Relaxed structures from a DFT study of these cases:
- tetrakis(dimethylamido)molybdenum adsorbed on a full inhibitor layer of acetylacetone (enol) (bound by Hacac → C5H7O2* + ½ H2; 3.3 per nm²) on bare Mo(110)
- the reaction Mo(NMe2)4 → C8H23MoN4* + H* (by C-H scission; Mo(NMe2)4 = tetrakis(dimethylamido)molybdenum) at a full inhibitor layer of acetylacetone (enol) (bound by Hacac → C5H7O2* + ½ H2; 3.3 per nm²) on bare Mo(110)
- the reaction [C5H7O2]* + Mo(NMe2)4 → NMe2* + [C5H7O2]Mo(NMe2)3* (Mo(NMe2)4 = tetrakis(dimethylamido)molybdenum) at a full inhibitor layer of acetylacetone (enol) (bound by Hacac → C5H7O2* + ½ H2; 3.3 per nm²) on bare Mo(110)
- the reaction Mo(NMe2)4 → Mo(NMe2)3* + NMe2* (Mo(NMe2)4 = tetrakis(dimethylamido)molybdenum) at a full inhibitor layer of acetylacetone (enol) (bound by Hacac → C5H7O2* + ½ H2; 3.3 per nm²) on bare Mo(110)
- tetrakis(dimethylamido)molybdenum adsorbed on a full inhibitor layer of acetylacetone (enol) (bound by Hacac → C5H7O2* + ½ H2; 3.3 per nm²), less one molecule per cell, on bare Mo(110)
- the reaction Mo(NMe2)4 → C8H23MoN4* + H* (by C-H scission; Mo(NMe2)4 = tetrakis(dimethylamido)molybdenum) at a full inhibitor layer of acetylacetone (enol) (bound by Hacac → C5H7O2* + ½ H2; 3.3 per nm²), less one molecule per cell, on bare Mo(110)
- the reaction Mo(NMe2)4 → Mo(NMe2)3* + NMe2* (Mo(NMe2)4 = tetrakis(dimethylamido)molybdenum) at a full inhibitor layer of acetylacetone (enol) (bound by Hacac → C5H7O2* + ½ H2; 3.3 per nm²), less one molecule per cell, on bare Mo(110)
- the reaction [C5H7O2]* + Mo(NMe2)4 → NMe2* + [C5H7O2]Mo(NMe2)3* (Mo(NMe2)4 = tetrakis(dimethylamido)molybdenum) at a full inhibitor layer of acetylacetone (enol) (bound by Hacac → C5H7O2* + ½ H2; 3.3 per nm²), less one molecule per cell, on bare Mo(110)

They can include metastable forms and reference structures, such as a clean host or a free molecule. Learned potentials proposed many of the starting structures, and made any amorphous part.

A slab (C28H52Mo89N4O8), relaxed in r2SCAN+rVV10 with the first 44 atoms held:
181
Lattice="12.9631 0 0 -6.1003 11.8623 0 0 0 30" pbc="T T F"
Mo 6.482 0 6
Mo 9.15 0.539 6
Mo 11.819 1.078 6
Mo 1.525 1.618 6
Mo 4.194 2.157 6
Mo 6.863 2.696 6
Mo 9.532 3.235 6
Mo -0.762 3.774 6
Mo 1.906 4.314 6
Mo 4.575 4.853 6
Mo 7.244 5.392 6
Mo -3.05 5.931 6
Mo -0.381 6.47 6
Mo 2.288 7.01 6
Mo 4.957 7.549 6
Mo 7.625 8.088 6
Mo -2.669 8.627 6
Mo 0 9.166 6
Mo 2.669 9.706 6
Mo 5.338 10.245 6
Mo -4.957 10.784 6
Mo -2.288 11.323 6
Mo 0 0 8.223
Mo 2.669 0.539 8.223
Mo 5.338 1.078 8.223
Mo 8.007 1.618 8.223
Mo 10.676 2.157 8.223
Mo 0.381 2.696 8.223
Mo 3.05 3.235 8.223
Mo 5.719 3.774 8.223
Mo 8.388 4.314 8.223
Mo -1.906 4.853 8.223
Mo 0.763 5.392 8.223
Mo 3.431 5.931 8.223
Mo 6.1 6.47 8.223
Mo 8.769 7.01 8.223
Mo -1.525 7.549 8.223
Mo 1.144 8.088 8.223
Mo 3.813 8.627 8.223
Mo 6.482 9.166 8.223
Mo -3.813 9.706 8.223
Mo -1.144 10.245 8.223
Mo 1.525 10.784 8.223
Mo 4.194 11.323 8.223
Mo 9.15 0.517 10.424
Mo 11.823 1.068 10.434
Mo 6.86 2.675 10.432
Mo 9.524 3.266 10.444
Mo -0.749 3.765 10.441
Mo 1.895 4.338 10.385
Mo 7.258 5.386 10.449
Mo 7.627 8.067 10.425
Mo -2.69 8.631 10.381
Mo -2.26 11.328 10.443
Mo 6.5 0.017 10.452
Mo 1.555 1.606 10.464
Mo 4.209 2.161 10.507
Mo 4.585 4.858 10.511
Mo -3.041 5.939 10.48
Mo -0.38 6.483 10.494
Mo 2.267 7.004 10.461
Mo 4.973 7.547 10.462
Mo 0.001 9.182 10.477
Mo 2.657 9.703 10.498
Mo 5.358 10.254 10.457
Mo -4.959 10.802 10.499
Mo 3.757 8.602 12.498
Mo -0.002 0.057 12.621
Mo 5.263 1.108 12.644
Mo 10.702 2.122 12.57
Mo 0.414 2.784 12.569
Mo 8.354 4.308 12.599
Mo 3.465 5.883 12.624
Mo 8.818 6.939 12.629
Mo -1.592 7.701 12.634
Mo -3.803 9.761 12.567
Mo -1.146 10.329 12.557
Mo 8.071 1.612 12.652
Mo 2.914 3.264 12.658
Mo 5.893 3.779 12.737
Mo 0.751 5.459 12.665
Mo 6.124 6.491 12.717
Mo 6.553 9.067 12.685
Mo 1.531 10.759 12.707
Mo 4.226 11.357 12.663
Mo 2.61 0.555 12.76
Mo -1.685 4.835 12.768
Mo 1.052 8.124 12.775
O 9.665 5.419 14.064
O 5.822 10.805 14.089
O 8.808 0.065 14.158
O -1.344 3.132 14.178
O 5.171 2.488 14.279
O 4.763 6.513 14.279
O 1.409 0.261 14.412
O 0.816 6.574 14.362
N 1.44 9.418 14.437
C 3.77 4.4 14.48
C 5.092 5.145 14.532
H 3.582 9.337 14.484
C 7.904 9.707 14.535
C 9.354 2.365 14.629
C 3.869 2.934 14.627
C -0.455 5.938 14.623
C -2.948 6.684 14.62
C -4.13 10.86 14.585
C 8.394 1.275 14.747
C 10.79 2.106 14.692
C -1.514 6.984 14.692
C 6.444 9.708 14.72
H 8.976 3.316 15.019
H -0.554 9.766 15.022
H 8.316 8.866 15.07
C 2.69 9.136 15.122
H 3.022 4.846 15.151
H -1.324 7.748 15.45
H 2.726 8.103 15.486
C 0.423 9.561 15.471
H -2.247 11.399 15.524
H 6.531 0.611 15.574
H 12.431 1.03 15.563
H 0.438 4.301 15.749
H 8.132 6.956 15.671
C -3.119 10.769 15.709
C 11.405 1.319 15.8
C 5.83 5.011 15.847
H 6.748 5.596 15.842
H -2.756 9.743 15.783
C 7.444 1.127 15.878
H 3.367 1.284 15.921
C 3.349 2.366 15.915
C -0.302 5.095 15.875
C 9.204 6.932 15.871
H 4.897 8.789 15.942
H 10.82 0.418 15.998
H 6.085 3.969 16.032
C 5.876 9.254 16.029
H 2.853 9.829 15.97
H 2.316 2.679 16.071
H -1.252 4.633 16.148
H 0.339 8.635 16.059
H 0.687 10.372 16.16
H 7.171 2.106 16.273
H -3.466 7.859 16.361
H 6.548 8.509 16.457
H 9.402 6.11 16.572
H 7.925 0.531 16.679
H 11.416 1.928 16.715
H 5.188 5.369 16.666
H 0.017 5.752 16.697
H 5.805 10.093 16.734
H -3.574 11.053 16.669
H 3.958 2.731 16.755
H 3.404 7.199 17.582
H 1.819 7.939 17.802
H 5.326 0.228 17.905
H -1.152 9.594 17.988
H 9.465 1.196 18.313
C 2.751 7.689 18.317
H 5.355 8.17 18.731
C 5.946 0.102 18.804
H 6.707 0.886 18.792
Mo 2.385 10.518 18.836
N 0.459 10.647 18.834
N 3.381 8.881 18.85
C -0.519 9.586 18.887
H -0.029 8.614 18.955
H 2.525 6.969 19.116
C 9.627 1.229 19.396
C 4.666 8.613 19.462
H 10.686 1.468 19.558
H 5.31 0.258 19.686
H 9.027 2.051 19.812
H 5.103 9.535 19.84
H -1.176 9.7 19.76
N 3.172 11.812 20.003
H 4.559 7.906 20.296
C 3.316 11.829 21.445
H 10.452 0.196 21.731
H 3.045 10.855 21.849
H 8.772 0.731 21.903

A slab (C28H52Mo89N4O8, net moment 1.1 μB), relaxed in r2SCAN+rVV10 with the first 44 atoms held:
181
Lattice="12.9631 0 0 -6.1003 11.8623 0 0 0 30" pbc="T T F"
Mo 6.482 0 6
Mo 9.15 0.539 6
Mo 11.819 1.078 6
Mo 1.525 1.618 6
Mo 4.194 2.157 6
Mo 6.863 2.696 6
Mo 9.532 3.235 6
Mo -0.762 3.774 6
Mo 1.906 4.314 6
Mo 4.575 4.853 6
Mo 7.244 5.392 6
Mo -3.05 5.931 6
Mo -0.381 6.47 6
Mo 2.288 7.01 6
Mo 4.957 7.549 6
Mo 7.625 8.088 6
Mo -2.669 8.627 6
Mo 0 9.166 6
Mo 2.669 9.706 6
Mo 5.338 10.245 6
Mo -4.957 10.784 6
Mo -2.288 11.323 6
Mo 0 0 8.223
Mo 2.669 0.539 8.223
Mo 5.338 1.078 8.223
Mo 8.007 1.618 8.223
Mo 10.676 2.157 8.223
Mo 0.381 2.696 8.223
Mo 3.05 3.235 8.223
Mo 5.719 3.774 8.223
Mo 8.388 4.314 8.223
Mo -1.906 4.853 8.223
Mo 0.763 5.392 8.223
Mo 3.431 5.931 8.223
Mo 6.1 6.47 8.223
Mo 8.769 7.01 8.223
Mo -1.525 7.549 8.223
Mo 1.144 8.088 8.223
Mo 3.813 8.627 8.223
Mo 6.482 9.166 8.223
Mo -3.813 9.706 8.223
Mo -1.144 10.245 8.223
Mo 1.525 10.784 8.223
Mo 4.194 11.323 8.223
Mo 9.149 0.516 10.424
Mo 11.822 1.066 10.433
Mo 6.86 2.674 10.434
Mo 9.523 3.265 10.444
Mo -0.749 3.764 10.438
Mo 1.895 4.338 10.383
Mo 7.259 5.387 10.448
Mo 7.627 8.068 10.425
Mo -2.689 8.632 10.382
Mo -2.26 11.328 10.443
Mo 6.501 0.016 10.453
Mo 1.556 1.606 10.462
Mo 4.209 2.16 10.506
Mo 4.586 4.858 10.51
Mo -3.041 5.94 10.48
Mo -0.379 6.484 10.492
Mo 2.268 7.004 10.459
Mo 4.972 7.548 10.463
Mo 0.002 9.183 10.479
Mo 2.658 9.702 10.5
Mo 5.358 10.254 10.459
Mo -4.959 10.802 10.5
Mo 3.763 8.602 12.499
Mo -0.004 0.061 12.62
Mo 5.262 1.109 12.645
Mo 10.701 2.119 12.566
Mo 0.413 2.783 12.567
Mo 8.355 4.308 12.599
Mo 3.464 5.886 12.62
Mo 8.821 6.937 12.63
Mo -1.591 7.7 12.637
Mo -3.803 9.761 12.57
Mo -1.145 10.328 12.558
Mo 8.067 1.61 12.655
Mo 2.914 3.264 12.654
Mo 5.891 3.78 12.735
Mo 0.75 5.458 12.657
Mo 6.126 6.489 12.715
Mo 6.552 9.068 12.686
Mo 1.54 10.76 12.712
Mo 4.218 11.351 12.671
Mo 2.608 0.554 12.76
Mo -1.685 4.837 12.763
Mo 1.052 8.123 12.779
O 9.671 5.425 14.067
O 5.819 10.819 14.09
O 8.796 0.078 14.189
O -1.336 3.135 14.167
O 5.158 2.492 14.278
O 4.763 6.523 14.273
O 1.404 0.264 14.412
O 0.823 6.565 14.355
N 1.414 9.428 14.444
C 3.77 4.412 14.473
C 5.092 5.156 14.528
H 3.539 9.163 14.548
C 7.9 9.709 14.527
C 9.359 2.385 14.614
C 3.858 2.946 14.625
C -0.451 5.934 14.614
C -2.936 6.691 14.62
C -4.135 10.863 14.589
C 8.389 1.305 14.749
C 10.793 2.116 14.685
C -1.502 6.986 14.694
C 6.437 9.714 14.718
H 8.991 3.342 14.998
H -0.607 9.763 14.953
H 3.013 4.867 15.126
H 8.309 8.869 15.066
C 2.633 9.166 15.189
C 0.369 9.635 15.435
H -1.3 7.737 15.462
H -2.265 11.412 15.549
H 6.542 0.664 15.633
H -0.528 1.062 15.575
H 0.429 4.283 15.728
H 8.144 6.966 15.675
H 2.576 8.206 15.72
C -3.135 10.776 15.723
C 11.4 1.328 15.797
C 5.838 5.024 15.838
H 6.794 5.545 15.805
H -2.767 9.752 15.801
C 7.439 1.228 15.893
H 3.317 1.298 15.908
C 3.329 2.38 15.91
C -0.302 5.085 15.861
C 9.217 6.944 15.871
H 2.838 9.968 15.911
H 10.832 0.411 15.963
H 4.854 8.995 16.021
H 0.586 10.525 16.039
H 2.303 2.717 16.068
H 6.029 3.974 16.056
H -1.256 4.632 16.138
H 0.314 8.771 16.122
C 5.895 9.303 16.052
H 7.127 2.235 16.167
H -3.452 7.874 16.356
H 6.472 8.451 16.417
H 9.419 6.126 16.576
H 11.377 1.92 16.722
H 5.234 5.449 16.652
H 0.031 5.745 16.674
H -3.602 11.057 16.677
H 7.923 0.769 16.766
H 3.947 2.721 16.754
H 6.002 10.122 16.777
H 2.731 4.975 17.363
H 3.367 6.559 17.811
H 3.27 10.875 18.006
H -0.835 9.494 18.062
C 2.866 5.667 18.202
H 1.53 10.67 18.202
H 0.656 4.158 18.478
C 2.493 10.523 18.7
N 1.583 6.016 18.784
H 3.527 5.192 18.941
Mo 1.203 7.892 18.856
H -2.236 9.008 19.012
N 2.682 9.13 19.042
H 4.784 9.12 19.125
C -1.203 9.372 19.089
C 0.848 4.878 19.285
H -1.224 10.362 19.566
H 2.522 11.165 19.593
H -0.108 5.199 19.697
N -0.361 8.435 19.827
C 3.915 8.885 19.757
H 1.416 4.363 20.071
H 3.98 7.836 20.05
H 3.984 9.501 20.665
C -0.742 8.319 21.217
H -1.773 7.949 21.309
H -0.074 7.623 21.722
H -0.693 9.29 21.731

A slab (C20H28Mo88O8), relaxed in r2SCAN+rVV10 with the first 44 atoms held:
144
Lattice="12.9631 0 0 -6.1003 11.8623 0 0 0 25" pbc="T T F"
Mo 6.482 0 6
Mo 9.15 0.539 6
Mo 11.819 1.078 6
Mo 1.525 1.618 6
Mo 4.194 2.157 6
Mo 6.863 2.696 6
Mo 9.532 3.235 6
Mo -0.762 3.774 6
Mo 1.906 4.314 6
Mo 4.575 4.853 6
Mo 7.244 5.392 6
Mo -3.05 5.931 6
Mo -0.381 6.47 6
Mo 2.288 7.01 6
Mo 4.957 7.549 6
Mo 7.625 8.088 6
Mo -2.669 8.627 6
Mo 0 9.166 6
Mo 2.669 9.706 6
Mo 5.338 10.245 6
Mo -4.957 10.784 6
Mo -2.288 11.323 6
Mo 0 0 8.223
Mo 2.669 0.539 8.223
Mo 5.338 1.078 8.223
Mo 8.007 1.618 8.223
Mo 10.676 2.157 8.223
Mo 0.381 2.696 8.223
Mo 3.05 3.235 8.223
Mo 5.719 3.774 8.223
Mo 8.388 4.314 8.223
Mo -1.906 4.853 8.223
Mo 0.763 5.392 8.223
Mo 3.431 5.931 8.223
Mo 6.1 6.47 8.223
Mo 8.769 7.01 8.223
Mo -1.525 7.549 8.223
Mo 1.144 8.088 8.223
Mo 3.813 8.627 8.223
Mo 6.482 9.166 8.223
Mo -3.813 9.706 8.223
Mo -1.144 10.245 8.223
Mo 1.525 10.784 8.223
Mo 4.194 11.323 8.223
Mo 9.155 0.517 10.423
Mo 11.817 1.07 10.438
Mo 6.863 2.674 10.431
Mo -0.75 3.768 10.442
Mo 1.894 4.338 10.385
Mo 7.629 8.067 10.42
Mo -2.692 8.634 10.391
Mo -2.268 11.323 10.449
Mo 1.555 1.609 10.46
Mo 4.214 2.156 10.503
Mo 9.525 3.266 10.45
Mo 4.584 4.856 10.508
Mo 7.26 5.387 10.451
Mo -3.038 5.943 10.49
Mo -0.389 6.486 10.499
Mo 2.271 7.008 10.459
Mo 4.968 7.544 10.461
Mo -0.008 9.166 10.475
Mo 2.673 9.701 10.488
Mo 5.36 10.252 10.453
Mo -4.96 10.805 10.499
Mo 0.403 11.857 10.461
Mo 3.74 8.588 12.544
Mo 0.011 0.073 12.616
Mo 10.693 2.117 12.573
Mo 0.401 2.791 12.578
Mo 2.903 3.266 12.649
Mo 8.359 4.304 12.608
Mo 3.465 5.892 12.637
Mo 8.822 6.947 12.645
Mo 6.521 9.079 12.645
Mo -3.807 9.743 12.587
Mo -1.129 10.328 12.602
Mo 1.472 10.758 12.631
Mo 2.606 0.567 12.74
Mo 5.266 1.089 12.657
Mo 8.059 1.612 12.651
Mo 5.894 3.766 12.73
Mo 0.747 5.454 12.668
Mo 6.13 6.501 12.697
Mo -1.604 7.72 12.653
Mo 1.147 8.121 12.697
Mo 4.194 11.315 12.667
Mo -1.696 4.84 12.775
O 9.689 5.451 14.086
O 5.791 10.876 14.06
O 2.648 11.859 14.13
O -1.392 3.134 14.195
O 5.16 2.474 14.265
O 4.793 6.494 14.269
O 0.842 6.627 14.322
O 1.411 0.216 14.394
C 3.774 4.39 14.477
C 5.107 5.119 14.519
C 9.312 2.308 14.629
C 3.862 2.924 14.618
C -0.415 5.986 14.619
C -2.912 6.711 14.648
C 7.793 9.691 14.603
C -4.188 10.79 14.6
C 8.353 1.209 14.74
C 10.759 2.084 14.694
C -1.479 7.021 14.707
C 6.336 9.749 14.681
H 8.922 3.247 15.039
H 3.034 4.842 15.15
H 8.155 8.833 15.149
H -1.257 7.809 15.436
H -2.277 11.329 15.459
H 6.604 0.351 15.609
H -0.538 1.062 15.576
H 4.49 9.138 15.563
H 0.499 4.339 15.708
H 8.166 6.952 15.704
H -2.764 9.676 15.744
C -3.139 10.697 15.685
C 11.387 1.309 15.803
C 5.856 4.982 15.827
H 6.792 5.538 15.801
C 5.549 9.218 15.832
C 7.409 1.039 15.879
H 3.35 1.254 15.879
C 3.335 2.337 15.894
C -0.236 5.132 15.86
C 9.24 6.958 15.897
H 10.836 0.385 15.982
H 6.087 3.936 16.024
H 6.965 1.997 16.146
H 2.303 2.651 16.052
H -1.18 4.666 16.143
H 5.895 8.22 16.099
H -3.451 7.894 16.378
H 5.237 5.367 16.648
H 9.46 6.149 16.605
H 11.361 1.907 16.723
H 3.941 2.684 16.741
H 0.101 5.778 16.68
H 5.637 9.873 16.708
H -3.551 10.982 16.662
H 7.936 0.641 16.756

A slab (C20H28Mo88O8), relaxed in r2SCAN+rVV10 with the first 44 atoms held:
144
Lattice="12.9631 0 0 -6.1003 11.8623 0 0 0 25" pbc="T T F"
Mo 6.482 0 6
Mo 9.15 0.539 6
Mo 11.819 1.078 6
Mo 1.525 1.618 6
Mo 4.194 2.157 6
Mo 6.863 2.696 6
Mo 9.532 3.235 6
Mo -0.762 3.774 6
Mo 1.906 4.314 6
Mo 4.575 4.853 6
Mo 7.244 5.392 6
Mo -3.05 5.931 6
Mo -0.381 6.47 6
Mo 2.288 7.01 6
Mo 4.957 7.549 6
Mo 7.625 8.088 6
Mo -2.669 8.627 6
Mo 0 9.166 6
Mo 2.669 9.706 6
Mo 5.338 10.245 6
Mo -4.957 10.784 6
Mo -2.288 11.323 6
Mo 0 0 8.223
Mo 2.669 0.539 8.223
Mo 5.338 1.078 8.223
Mo 8.007 1.618 8.223
Mo 10.676 2.157 8.223
Mo 0.381 2.696 8.223
Mo 3.05 3.235 8.223
Mo 5.719 3.774 8.223
Mo 8.388 4.314 8.223
Mo -1.906 4.853 8.223
Mo 0.763 5.392 8.223
Mo 3.431 5.931 8.223
Mo 6.1 6.47 8.223
Mo 8.769 7.01 8.223
Mo -1.525 7.549 8.223
Mo 1.144 8.088 8.223
Mo 3.813 8.627 8.223
Mo 6.482 9.166 8.223
Mo -3.813 9.706 8.223
Mo -1.144 10.245 8.223
Mo 1.525 10.784 8.223
Mo 4.194 11.323 8.223
Mo 9.156 0.517 10.422
Mo 11.816 1.071 10.437
Mo 6.863 2.673 10.432
Mo 9.524 3.266 10.45
Mo -0.75 3.768 10.443
Mo 1.894 4.338 10.385
Mo 7.629 8.069 10.419
Mo -2.692 8.634 10.391
Mo -2.266 11.323 10.449
Mo 1.555 1.608 10.46
Mo 4.214 2.156 10.504
Mo 4.584 4.856 10.509
Mo 7.259 5.387 10.452
Mo -3.038 5.944 10.489
Mo -0.389 6.486 10.5
Mo 2.271 7.008 10.459
Mo 4.968 7.544 10.46
Mo -0.007 9.166 10.475
Mo 2.674 9.703 10.488
Mo 5.361 10.251 10.454
Mo -4.959 10.807 10.499
Mo 0.403 11.857 10.461
Mo 3.738 8.593 12.546
Mo 0.004 0.075 12.614
Mo 10.691 2.118 12.573
Mo 0.401 2.791 12.578
Mo 2.902 3.266 12.648
Mo 8.359 4.305 12.607
Mo 3.467 5.891 12.638
Mo 8.823 6.948 12.643
Mo 6.522 9.078 12.643
Mo -3.807 9.746 12.585
Mo -1.128 10.328 12.602
Mo 1.469 10.759 12.632
Mo 2.606 0.56 12.744
Mo 5.264 1.089 12.657
Mo 8.057 1.612 12.651
Mo 5.894 3.766 12.731
Mo 0.749 5.455 12.669
Mo 6.13 6.51 12.692
Mo -1.605 7.721 12.652
Mo 1.15 8.121 12.696
Mo 4.193 11.317 12.666
Mo -1.696 4.841 12.775
O 9.687 5.453 14.086
O 5.784 10.889 14.068
O 2.649 11.859 14.13
O -1.392 3.137 14.194
O 5.156 2.472 14.265
O 4.802 6.486 14.267
O 0.839 6.629 14.323
O 1.404 0.224 14.395
C 3.773 4.388 14.478
C 5.109 5.11 14.517
C 9.312 2.31 14.627
C 3.857 2.923 14.619
C -0.417 5.988 14.619
C -2.914 6.713 14.647
C 7.788 9.698 14.599
C -4.191 10.799 14.595
C 8.354 1.209 14.739
C 10.759 2.086 14.693
C -1.482 7.024 14.707
C 6.331 9.758 14.678
H 8.922 3.249 15.036
H 8.15 8.842 15.147
H 3.035 4.843 15.153
H -1.26 7.811 15.436
H -2.286 11.338 15.466
H 6.606 0.353 15.611
H -0.538 1.066 15.578
H 4.487 9.147 15.562
H 0.496 4.341 15.709
H 8.162 6.957 15.697
H -2.768 9.682 15.737
C -3.146 10.703 15.684
C 11.386 1.313 15.803
C 5.861 4.97 15.823
H 6.801 5.519 15.793
C 5.547 9.222 15.829
C 7.413 1.038 15.881
H 3.351 1.254 15.883
C 3.328 2.337 15.894
C -0.239 5.135 15.86
C 9.235 6.964 15.893
H 10.836 0.389 15.982
H 2.293 2.644 16.045
H 6.084 3.923 16.024
H -1.184 4.67 16.144
H 5.89 8.221 16.09
H 6.972 1.996 16.154
H -3.456 7.902 16.372
H 5.246 5.363 16.645
H 9.453 6.157 16.604
H 11.359 1.912 16.723
H 3.927 2.691 16.743
H 0.097 5.781 16.68
H 5.638 9.872 16.708
H -3.564 10.979 16.661
H 7.942 0.635 16.754

A slab (C28H52Mo89N4O8), relaxed in r2SCAN+rVV10 with the first 44 atoms held:
181
Lattice="12.9631 0 0 -6.1003 11.8623 0 0 0 30" pbc="T T F"
Mo 6.482 0 6
Mo 9.15 0.539 6
Mo 11.819 1.078 6
Mo 1.525 1.618 6
Mo 4.194 2.157 6
Mo 6.863 2.696 6
Mo 9.532 3.235 6
Mo -0.762 3.774 6
Mo 1.906 4.314 6
Mo 4.575 4.853 6
Mo 7.244 5.392 6
Mo -3.05 5.931 6
Mo -0.381 6.47 6
Mo 2.288 7.01 6
Mo 4.957 7.549 6
Mo 7.625 8.088 6
Mo -2.669 8.627 6
Mo 0 9.166 6
Mo 2.669 9.706 6
Mo 5.338 10.245 6
Mo -4.957 10.784 6
Mo -2.288 11.323 6
Mo 0 0 8.223
Mo 2.669 0.539 8.223
Mo 5.338 1.078 8.223
Mo 8.007 1.618 8.223
Mo 10.676 2.157 8.223
Mo 0.381 2.696 8.223
Mo 3.05 3.235 8.223
Mo 5.719 3.774 8.223
Mo 8.388 4.314 8.223
Mo -1.906 4.853 8.223
Mo 0.763 5.392 8.223
Mo 3.431 5.931 8.223
Mo 6.1 6.47 8.223
Mo 8.769 7.01 8.223
Mo -1.525 7.549 8.223
Mo 1.144 8.088 8.223
Mo 3.813 8.627 8.223
Mo 6.482 9.166 8.223
Mo -3.813 9.706 8.223
Mo -1.144 10.245 8.223
Mo 1.525 10.784 8.223
Mo 4.194 11.323 8.223
Mo 9.158 0.515 10.412
Mo 11.818 1.067 10.428
Mo 6.864 2.671 10.414
Mo 9.518 3.268 10.442
Mo -0.748 3.771 10.437
Mo 1.891 4.337 10.384
Mo 7.631 8.079 10.405
Mo -2.686 8.629 10.389
Mo -2.276 11.32 10.433
Mo 1.555 1.605 10.454
Mo 4.218 2.151 10.494
Mo 4.58 4.856 10.518
Mo 7.245 5.388 10.461
Mo -3.038 5.945 10.478
Mo -0.378 6.495 10.516
Mo 2.272 7.011 10.499
Mo 4.968 7.548 10.471
Mo -0.02 9.163 10.482
Mo 2.661 9.699 10.503
Mo 5.352 10.241 10.471
Mo -4.963 10.8 10.498
Mo 0.408 11.857 10.456
Mo 10.699 2.118 12.548
Mo 0.004 0.083 12.624
Mo 5.265 1.085 12.631
Mo 8.058 1.634 12.638
Mo 0.396 2.781 12.567
Mo 2.898 3.248 12.63
Mo 8.357 4.297 12.607
Mo 3.5 5.845 12.637
Mo 8.818 6.938 12.629
Mo -1.601 7.687 12.643
Mo 3.709 8.646 12.622
Mo -3.802 9.736 12.554
Mo -1.133 10.29 12.597
Mo 1.483 10.806 12.623
Mo 2.613 0.568 12.726
Mo 0.764 5.443 12.701
Mo 6.153 6.564 12.663
Mo 6.497 9.065 12.678
Mo 4.2 11.327 12.675
Mo 5.89 3.727 12.758
Mo -1.71 4.843 12.767
Mo 1.201 8.094 12.882
H 0.376 9.678 13.771
O 8.741 0.101 14.11
O -1.354 3.132 14.139
O 9.637 5.433 14.07
O 5.815 10.919 14.11
O 5.151 2.376 14.281
O 4.917 6.313 14.265
O 1.445 0.224 14.396
O 0.717 6.475 14.419
C 3.775 4.28 14.486
C 5.14 4.93 14.533
C 7.857 9.696 14.513
C 9.335 2.391 14.585
C 3.84 2.811 14.604
C -0.577 5.896 14.629
C -3.01 6.697 14.65
C -4.132 10.806 14.556
C 8.356 1.315 14.723
C 10.77 2.115 14.665
C -1.578 6.992 14.707
H 3.779 8.502 14.67
C 6.397 9.784 14.7
C 2.714 8.103 14.777
H 8.969 3.342 14.991
H 2.829 7.037 14.96
H 3.026 4.728 15.148
H 8.216 8.839 15.06
H -1.322 7.78 15.424
H -2.209 11.286 15.443
H 1.311 10.501 15.484
H -0.549 1.1 15.594
C -3.084 10.662 15.639
H 6.558 0.615 15.674
H 0.189 4.174 15.719
H 8.044 6.878 15.669
H -2.73 9.63 15.65
C 11.377 1.367 15.805
H 6.906 5.118 15.783
H 3.354 1.156 15.902
C 7.432 1.232 15.888
C 3.289 2.235 15.877
C 5.867 4.791 15.856
C -0.491 5.016 15.865
C 9.114 6.917 15.886
H 3.051 10.579 15.861
H 10.817 0.453 16.006
H 2.236 2.503 15.98
N 2.181 8.654 15.974
C 5.848 9.389 16.032
H 7.083 2.235 16.123
H -1.473 4.62 16.129
H 4.76 9.402 16.056
C 2.106 10.085 16.107
H 5.855 3.757 16.193
H 6.175 8.377 16.276
H -3.618 7.865 16.367
H 5.362 5.407 16.614
H 9.347 6.12 16.606
H -3.492 10.908 16.63
H 11.35 1.993 16.708
H 3.841 2.638 16.738
H -0.115 5.63 16.691
H 7.951 0.838 16.773
H 6.213 10.07 16.814
H 2.887 5.558 16.958
H 1.872 10.354 17.151
H -1.889 8.594 17.491
H 1.777 4.345 17.603
Mo 1.767 8.113 17.813
C 2.386 5.219 17.866
H -1.074 7.067 17.874
H 4.433 7.482 17.869
H -0.807 10.705 17.957
C -1.232 8.09 18.211
N 1.565 6.284 18.403
N 0.03 8.799 18.356
H 3.15 4.889 18.586
H 5.278 8.766 18.73
C -0.227 10.179 18.73
C 4.439 8.062 18.8
H 0.704 10.722 18.889
N 3.175 8.752 18.982
H -1.769 8.062 19.171
H 0.237 5.041 19.462
C 0.917 5.886 19.643
H 4.644 7.368 19.628
H -0.809 10.225 19.662
H 0.341 6.714 20.054
C 3.127 9.516 20.205
H 3.853 10.342 20.186
H 1.649 5.562 20.395
H 2.133 9.936 20.352
H 3.365 8.891 21.079
